Relaxed structures from a DFT study of Mo((CH3)3CN)2(CH3NCH2)(N(CH3)2) adsorbed on Mo(110)

They can include metastable forms and reference structures, such as a clean host or a free molecule. Learned potentials proposed many of the starting structures, and made any amorphous part.

A slab (C12H29Mo101N4), relaxed in rev-vdW-DF2 with the first 50 atoms held:
146
Lattice="13.6343 0 0 -4.5448 12.8545 0 0 0 25" pbc="T T F"
Mo 0 0 6
Mo 2.727 0 6
Mo 5.454 0 6
Mo 8.181 0 6
Mo 10.907 0 6
Mo -0.909 2.571 6
Mo 1.818 2.571 6
Mo 4.545 2.571 6
Mo 7.272 2.571 6
Mo 9.998 2.571 6
Mo -1.818 5.142 6
Mo 0.909 5.142 6
Mo 3.636 5.142 6
Mo 6.363 5.142 6
Mo 9.089 5.142 6
Mo -2.727 7.713 6
Mo 0 7.713 6
Mo 2.727 7.713 6
Mo 5.454 7.713 6
Mo 8.181 7.713 6
Mo -3.636 10.284 6
Mo -0.909 10.284 6
Mo 1.818 10.284 6
Mo 4.545 10.284 6
Mo 7.272 10.284 6
Mo 0.909 1.286 8.226
Mo 3.636 1.286 8.226
Mo 6.363 1.286 8.226
Mo 9.089 1.286 8.226
Mo 11.816 1.286 8.226
Mo 0 3.856 8.226
Mo 2.727 3.856 8.226
Mo 5.454 3.856 8.226
Mo 8.181 3.856 8.226
Mo 10.907 3.856 8.226
Mo -0.909 6.427 8.226
Mo 1.818 6.427 8.226
Mo 4.545 6.427 8.226
Mo 7.272 6.427 8.226
Mo 9.999 6.427 8.226
Mo -1.818 8.998 8.226
Mo 0.909 8.998 8.226
Mo 3.636 8.998 8.226
Mo 6.363 8.998 8.226
Mo 9.089 8.998 8.226
Mo -2.727 11.569 8.226
Mo 0 11.569 8.226
Mo 2.727 11.569 8.226
Mo 5.454 11.569 8.226
Mo 8.181 11.569 8.226
Mo 12.702 2.537 10.417
Mo 7.264 2.582 10.447
Mo 9.99 2.572 10.449
Mo 9.087 5.155 10.44
Mo 2.74 7.741 10.431
Mo 2.735 0.004 10.451
Mo 5.442 0.011 10.452
Mo 8.172 0.006 10.46
Mo 1.796 2.574 10.466
Mo 4.509 2.6 10.484
Mo -1.798 5.125 10.458
Mo 0.909 5.129 10.455
Mo 6.355 5.139 10.453
Mo 3.617 5.17 10.459
Mo -2.689 7.687 10.482
Mo 0.033 7.699 10.47
Mo 5.469 7.712 10.45
Mo 8.19 7.71 10.45
Mo -3.622 10.278 10.454
Mo -0.907 10.273 10.457
Mo 1.807 10.296 10.452
Mo 4.552 10.294 10.461
Mo 7.281 10.279 10.463
Mo 6.352 12.83 10.451
Mo 9.091 12.839 10.461
Mo 3.672 9.048 12.508
Mo 0.968 1.214 12.56
Mo 3.66 1.287 12.623
Mo 6.365 1.289 12.58
Mo 9.058 1.292 12.584
Mo 11.799 1.269 12.567
Mo 5.469 3.861 12.597
Mo 8.175 3.862 12.589
Mo 10.855 3.897 12.558
Mo 4.596 6.435 12.567
Mo 7.303 6.429 12.591
Mo 9.987 6.442 12.602
Mo -1.834 8.989 12.605
Mo 0.877 9.033 12.602
Mo 6.394 9.01 12.591
Mo 9.091 8.999 12.594
Mo -2.713 11.541 12.599
Mo -0.005 11.579 12.589
Mo 2.726 11.595 12.591
Mo 5.463 11.582 12.593
Mo 8.186 11.567 12.603
Mo -0.036 3.707 12.685
Mo 1.852 6.488 12.671
Mo 2.698 3.914 12.933
Mo -0.868 6.367 12.945
C 12.029 3.011 14.306
H 11.695 1.968 14.61
Mo 0.908 5.076 14.746
N -0.263 3.239 14.79
H 11.257 3.695 14.75
N 2.091 6.922 14.821
N 2.657 3.95 14.905
H 4.027 6.063 14.898
N -0.792 6.195 14.908
H 0.464 8.283 14.887
H 2.117 9.05 14.872
H 4.317 1.686 14.987
H 5.377 3.921 15.047
H 3.985 7.863 15.066
H -0.019 1.153 15.171
C 1.505 8.193 15.248
C 3.465 6.916 15.322
H 10.204 5.879 15.393
H -2.473 8.297 15.361
H 2.736 1.315 15.734
C 0.157 2.136 15.658
C 3.665 1.88 15.868
H 1.213 2.23 15.887
C 3.474 3.405 16.021
C 4.904 3.985 16.048
C -1.49 6.531 16.168
C -1.852 8.024 16.233
H -0.968 8.674 16.246
C 10.834 5.735 16.288
H 11.028 4.659 16.409
H 4.942 5.03 16.376
H 3.502 6.817 16.428
H 1.482 8.304 16.352
H -0.425 2.153 16.6
H 4.197 1.469 16.741
H 5.531 3.392 16.731
H -2.437 8.231 17.142
H 10.263 6.077 17.165
H -0.33 5.067 17.3
C -0.575 6.144 17.345
H 0.36 6.724 17.335
C 2.81 3.747 17.37
H 1.83 3.264 17.489
H 2.67 4.836 17.455
H 3.445 3.423 18.208
H -1.073 6.324 18.311

A slab (C12H29Mo101N4), relaxed in rev-vdW-DF2 with the first 50 atoms held:
146
Lattice="13.6343 0 0 -4.5448 12.8545 0 0 0 25" pbc="T T F"
Mo 0 0 6
Mo 2.727 0 6
Mo 5.454 0 6
Mo 8.181 0 6
Mo 10.907 0 6
Mo -0.909 2.571 6
Mo 1.818 2.571 6
Mo 4.545 2.571 6
Mo 7.272 2.571 6
Mo 9.998 2.571 6
Mo -1.818 5.142 6
Mo 0.909 5.142 6
Mo 3.636 5.142 6
Mo 6.363 5.142 6
Mo 9.089 5.142 6
Mo -2.727 7.713 6
Mo 0 7.713 6
Mo 2.727 7.713 6
Mo 5.454 7.713 6
Mo 8.181 7.713 6
Mo -3.636 10.284 6
Mo -0.909 10.284 6
Mo 1.818 10.284 6
Mo 4.545 10.284 6
Mo 7.272 10.284 6
Mo 0.909 1.286 8.226
Mo 3.636 1.286 8.226
Mo 6.363 1.286 8.226
Mo 9.089 1.286 8.226
Mo 11.816 1.286 8.226
Mo 0 3.856 8.226
Mo 2.727 3.856 8.226
Mo 5.454 3.856 8.226
Mo 8.181 3.856 8.226
Mo 10.907 3.856 8.226
Mo -0.909 6.427 8.226
Mo 1.818 6.427 8.226
Mo 4.545 6.427 8.226
Mo 7.272 6.427 8.226
Mo 9.999 6.427 8.226
Mo -1.818 8.998 8.226
Mo 0.909 8.998 8.226
Mo 3.636 8.998 8.226
Mo 6.363 8.998 8.226
Mo 9.089 8.998 8.226
Mo -2.727 11.569 8.226
Mo 0 11.569 8.226
Mo 2.727 11.569 8.226
Mo 5.454 11.569 8.226
Mo 8.181 11.569 8.226
Mo 5.458 0.015 10.424
Mo 10.911 -0.001 10.443
Mo -0.93 10.233 10.433
Mo 7.269 10.291 10.444
Mo 9.989 10.266 10.415
Mo 0.011 -0.001 10.454
Mo 8.158 0.03 10.465
Mo -0.896 2.568 10.453
Mo 1.839 2.559 10.475
Mo 4.585 2.556 10.493
Mo 7.282 2.598 10.45
Mo 10.01 2.57 10.454
Mo -1.808 5.135 10.458
Mo 0.919 5.144 10.453
Mo 3.635 5.132 10.461
Mo 6.354 5.148 10.459
Mo 9.096 5.152 10.464
Mo 0.004 7.707 10.464
Mo 2.708 7.726 10.478
Mo 5.441 7.717 10.45
Mo 8.165 7.712 10.458
Mo 10.894 7.691 10.46
Mo 1.791 10.285 10.473
Mo 4.528 10.296 10.455
Mo -1.792 12.848 10.455
Mo 0.89 1.316 12.616
Mo 9.126 1.307 12.55
Mo 11.847 1.294 12.593
Mo 0.018 3.857 12.611
Mo 2.721 3.854 12.591
Mo 5.432 3.888 12.623
Mo 8.194 3.887 12.553
Mo 10.952 3.869 12.589
Mo -0.882 6.402 12.58
Mo 1.808 6.444 12.611
Mo 4.536 6.442 12.593
Mo 9.991 6.413 12.586
Mo 7.257 6.454 12.592
Mo -1.866 8.964 12.572
Mo 3.647 8.999 12.597
Mo 6.366 9.003 12.595
Mo 9.054 8.999 12.562
Mo -0.019 11.467 12.602
Mo -2.756 11.578 12.567
Mo 5.508 11.569 12.569
Mo 8.167 11.573 12.586
Mo 2.79 11.601 12.658
Mo 3.653 1.219 12.75
Mo 0.915 9.071 12.755
Mo 6.399 1.348 12.858
C 2.235 0.22 14.311
N 0.307 10.418 14.494
H -1.622 8.317 14.647
H -2.522 11.983 14.584
Mo 0.969 12.489 14.68
N 3.499 0.688 14.847
H 1.38 0.791 14.771
H -2.42 9.974 14.795
N 2.993 11.539 14.841
N 6.417 1.429 14.85
H 8.602 3.062 14.874
H 6.439 4.251 14.885
H 8.636 0.492 14.979
H 2.428 9.502 15.05
H 5.083 11.85 15.112
H 4.188 9.83 15.231
C -1.765 9.231 15.29
C 3.165 10.21 15.444
C 4.109 12.326 15.376
H 4.934 3.523 15.513
H 0.682 7.908 15.478
H 2.488 2.334 15.744
C 5.997 3.682 15.734
C -0.398 9.805 15.669
C 6.797 2.374 15.926
C 8.28 2.794 15.902
C 3.249 1.573 15.997
H -2.323 8.846 16.159
H 8.96 2.01 16.259
H 4.161 2.084 16.29
C 0.4 8.626 16.268
H 8.426 3.683 16.535
H 3.059 10.252 16.549
H -1.305 11.634 16.477
H 4.078 12.375 16.485
H 6.079 4.339 16.615
H 1.308 8.958 16.784
C -0.581 10.862 16.771
H 2.882 0.985 16.859
H -0.226 8.092 17
H 0.39 11.347 17.006
C 6.536 1.739 17.308
H 7.136 0.823 17.418
H 5.483 1.473 17.467
H -0.937 10.402 17.706
H 6.832 2.431 18.111

A slab (C12H29Mo101N4), relaxed in rev-vdW-DF2 with the first 50 atoms held:
146
Lattice="13.6343 0 0 -4.5448 12.8545 0 0 0 25" pbc="T T F"
Mo 0 0 6
Mo 2.727 0 6
Mo 5.454 0 6
Mo 8.181 0 6
Mo 10.907 0 6
Mo -0.909 2.571 6
Mo 1.818 2.571 6
Mo 4.545 2.571 6
Mo 7.272 2.571 6
Mo 9.998 2.571 6
Mo -1.818 5.142 6
Mo 0.909 5.142 6
Mo 3.636 5.142 6
Mo 6.363 5.142 6
Mo 9.089 5.142 6
Mo -2.727 7.713 6
Mo 0 7.713 6
Mo 2.727 7.713 6
Mo 5.454 7.713 6
Mo 8.181 7.713 6
Mo -3.636 10.284 6
Mo -0.909 10.284 6
Mo 1.818 10.284 6
Mo 4.545 10.284 6
Mo 7.272 10.284 6
Mo 0.909 1.286 8.226
Mo 3.636 1.286 8.226
Mo 6.363 1.286 8.226
Mo 9.089 1.286 8.226
Mo 11.816 1.286 8.226
Mo 0 3.856 8.226
Mo 2.727 3.856 8.226
Mo 5.454 3.856 8.226
Mo 8.181 3.856 8.226
Mo 10.907 3.856 8.226
Mo -0.909 6.427 8.226
Mo 1.818 6.427 8.226
Mo 4.545 6.427 8.226
Mo 7.272 6.427 8.226
Mo 9.999 6.427 8.226
Mo -1.818 8.998 8.226
Mo 0.909 8.998 8.226
Mo 3.636 8.998 8.226
Mo 6.363 8.998 8.226
Mo 9.089 8.998 8.226
Mo -2.727 11.569 8.226
Mo 0 11.569 8.226
Mo 2.727 11.569 8.226
Mo 5.454 11.569 8.226
Mo 8.181 11.569 8.226
Mo 5.45 0 10.443
Mo 10.906 0.001 10.446
Mo -0.902 2.566 10.445
Mo 7.286 2.601 10.445
Mo 0.919 5.136 10.447
Mo 2.732 7.717 10.449
Mo -0.937 10.251 10.446
Mo 7.267 10.296 10.449
Mo 9.99 10.272 10.435
Mo 0.011 0 10.456
Mo 8.147 0.031 10.475
Mo 1.845 2.552 10.465
Mo 4.593 2.554 10.487
Mo 10.01 2.568 10.451
Mo -1.809 5.135 10.457
Mo 3.637 5.132 10.452
Mo 6.355 5.154 10.456
Mo 9.098 5.153 10.458
Mo 0.004 7.704 10.457
Mo 5.442 7.724 10.452
Mo 8.169 7.717 10.459
Mo 10.898 7.694 10.455
Mo 1.786 10.299 10.472
Mo 4.523 10.304 10.463
Mo -1.781 12.824 10.477
Mo 8.214 3.898 12.537
Mo 0.881 1.33 12.595
Mo 9.141 1.303 12.558
Mo 11.838 1.293 12.601
Mo 0.014 3.854 12.611
Mo 2.723 3.869 12.575
Mo 5.433 3.906 12.605
Mo 10.955 3.864 12.586
Mo -0.9 6.383 12.588
Mo 1.823 6.406 12.604
Mo 9.995 6.418 12.589
Mo 4.542 6.45 12.593
Mo 7.267 6.467 12.584
Mo 0.939 8.919 12.563
Mo -1.861 8.953 12.575
Mo 3.659 8.996 12.598
Mo 6.36 9.011 12.599
Mo 9.05 9.007 12.567
Mo -2.737 11.589 12.59
Mo 5.472 11.575 12.571
Mo 8.171 11.571 12.583
Mo 3.685 1.228 12.746
Mo 2.701 11.632 12.703
Mo 6.426 1.4 12.839
Mo -0.023 11.36 12.82
C 2.238 0.386 14.306
H -2.437 12.156 14.609
H 1.334 0.928 14.713
H -1.514 8.573 14.72
N 3.453 0.969 14.846
N 6.457 1.622 14.841
H -2.724 9.965 14.784
N -0.174 11.058 14.828
Mo 0.893 12.757 14.77
H 8.72 3.129 14.932
H 6.634 4.45 14.855
N 2.838 11.595 14.881
H 2.03 9.642 15.042
H 3.83 9.718 15.028
H 8.633 0.438 15.095
H 4.938 11.716 15.222
C -1.962 9.392 15.348
H 5.072 3.805 15.421
C 2.893 10.219 15.384
H 2.35 2.65 15.54
C 4.003 12.268 15.471
C 6.134 3.909 15.687
C 3.141 1.958 15.887
C 6.84 2.558 15.913
C 8.349 2.864 15.944
H 0.566 8.592 15.949
C -0.839 10.28 15.893
H 4.026 2.545 16.13
H -2.495 8.854 16.148
H 8.95 2.018 16.301
H 2.935 10.188 16.492
H 8.545 3.725 16.601
H 6.206 4.564 16.571
C 0.128 9.335 16.633
H -2.224 11.867 16.555
H 3.933 12.295 16.579
H 2.79 1.451 16.804
C -1.411 11.248 16.953
H 0.932 9.893 17.129
C 6.46 1.949 17.279
H -0.615 11.915 17.325
H 6.994 0.997 17.427
H 5.382 1.756 17.363
H -0.434 8.786 17.405
H -1.807 10.681 17.81
H 6.745 2.625 18.1

A slab (C12H29Mo101N4), relaxed in rev-vdW-DF2 with the first 50 atoms held:
146
Lattice="13.6343 0 0 -4.5448 12.8545 0 0 0 25" pbc="T T F"
Mo 0 0 6
Mo 2.727 0 6
Mo 5.454 0 6
Mo 8.181 0 6
Mo 10.907 0 6
Mo -0.909 2.571 6
Mo 1.818 2.571 6
Mo 4.545 2.571 6
Mo 7.272 2.571 6
Mo 9.998 2.571 6
Mo -1.818 5.142 6
Mo 0.909 5.142 6
Mo 3.636 5.142 6
Mo 6.363 5.142 6
Mo 9.089 5.142 6
Mo -2.727 7.713 6
Mo 0 7.713 6
Mo 2.727 7.713 6
Mo 5.454 7.713 6
Mo 8.181 7.713 6
Mo -3.636 10.284 6
Mo -0.909 10.284 6
Mo 1.818 10.284 6
Mo 4.545 10.284 6
Mo 7.272 10.284 6
Mo 0.909 1.286 8.226
Mo 3.636 1.286 8.226
Mo 6.363 1.286 8.226
Mo 9.089 1.286 8.226
Mo 11.816 1.286 8.226
Mo 0 3.856 8.226
Mo 2.727 3.856 8.226
Mo 5.454 3.856 8.226
Mo 8.181 3.856 8.226
Mo 10.907 3.856 8.226
Mo -0.909 6.427 8.226
Mo 1.818 6.427 8.226
Mo 4.545 6.427 8.226
Mo 7.272 6.427 8.226
Mo 9.999 6.427 8.226
Mo -1.818 8.998 8.226
Mo 0.909 8.998 8.226
Mo 3.636 8.998 8.226
Mo 6.363 8.998 8.226
Mo 9.089 8.998 8.226
Mo -2.727 11.569 8.226
Mo 0 11.569 8.226
Mo 2.727 11.569 8.226
Mo 5.454 11.569 8.226
Mo 8.181 11.569 8.226
Mo 10.915 0.01 10.441
Mo 3.629 5.136 10.444
Mo 2.716 7.679 10.417
Mo -0.912 10.288 10.448
Mo 1.816 10.273 10.432
Mo 0.008 0 10.452
Mo -0.905 2.575 10.455
Mo 1.82 2.57 10.457
Mo 4.554 2.571 10.458
Mo 7.269 2.566 10.457
Mo 9.997 2.575 10.463
Mo 0.9 5.135 10.462
Mo 6.357 5.147 10.468
Mo 9.085 5.141 10.453
Mo 11.813 5.142 10.461
Mo -2.727 7.715 10.454
Mo -0.006 7.713 10.455
Mo 5.439 7.713 10.453
Mo 8.158 7.724 10.471
Mo 4.536 10.301 10.463
Mo 7.247 10.308 10.471
Mo 9.989 10.278 10.453
Mo -1.808 12.849 10.451
Mo 0.944 12.835 10.485
Mo 3.662 12.845 10.477
Mo 11.849 1.324 12.548
Mo 0.901 8.985 12.548
Mo 0.938 1.295 12.587
Mo 3.616 1.304 12.568
Mo 6.351 1.285 12.627
Mo 9.079 1.304 12.574
Mo 0.01 3.876 12.599
Mo 2.737 3.869 12.599
Mo 5.462 3.852 12.578
Mo 8.18 3.876 12.599
Mo 10.904 3.882 12.595
Mo -0.916 6.427 12.601
Mo 1.829 6.429 12.574
Mo 7.3 6.4 12.606
Mo 10.002 6.428 12.602
Mo 4.531 6.467 12.633
Mo -1.829 8.992 12.59
Mo 3.598 9.02 12.577
Mo 9.098 8.989 12.582
Mo -2.727 11.566 12.583
Mo -0.021 11.56 12.599
Mo 8.224 11.556 12.581
Mo 6.296 8.995 12.74
Mo 5.533 11.636 12.78
Mo 2.726 11.518 12.913
C 5.966 7.37 14.379
H 4.961 6.953 14.704
H 5.592 0.931 14.775
H 6.76 6.682 14.786
N 6.17 8.734 14.813
Mo 4.227 10.223 14.849
N 5.629 11.617 14.764
H -0.167 11.797 14.827
H 12.317 0.688 14.891
N 2.634 11.478 14.879
H 9.978 1.433 15.036
H 1.549 8.678 15.196
H 8.202 8.279 15.265
H 8.244 11.888 15.366
C 6.158 0.716 15.716
H 7.131 1.218 15.677
C 7.36 8.887 15.656
H 7.674 9.935 15.657
C 7.645 12.765 15.672
H 2.201 7.157 15.849
H 0.333 10.351 15.775
C 0.327 11.446 15.766
C 1.733 12.048 15.906
C 6.169 12.418 15.887
C 9.923 0.875 15.993
C 2.134 8.252 16.026
N 3.449 8.855 16.098
H 8.873 0.675 16.226
H 5.557 1.171 16.52
H 12.638 0.323 16.591
H -0.334 11.807 16.571
H 7.164 8.561 16.696
H 10.345 1.526 16.774
H 1.566 8.405 16.968
H 4.354 7.216 17.103
C 4.198 8.31 17.214
C 6.027 11.656 17.22
H 5.178 8.791 17.312
H 6.737 10.824 17.293
H 5.008 11.256 17.338
C 2.238 11.765 17.332
H 2.374 10.687 17.489
H 3.195 12.268 17.519
H 1.514 12.142 18.07
H 6.217 12.336 18.065
H 3.651 8.464 18.166
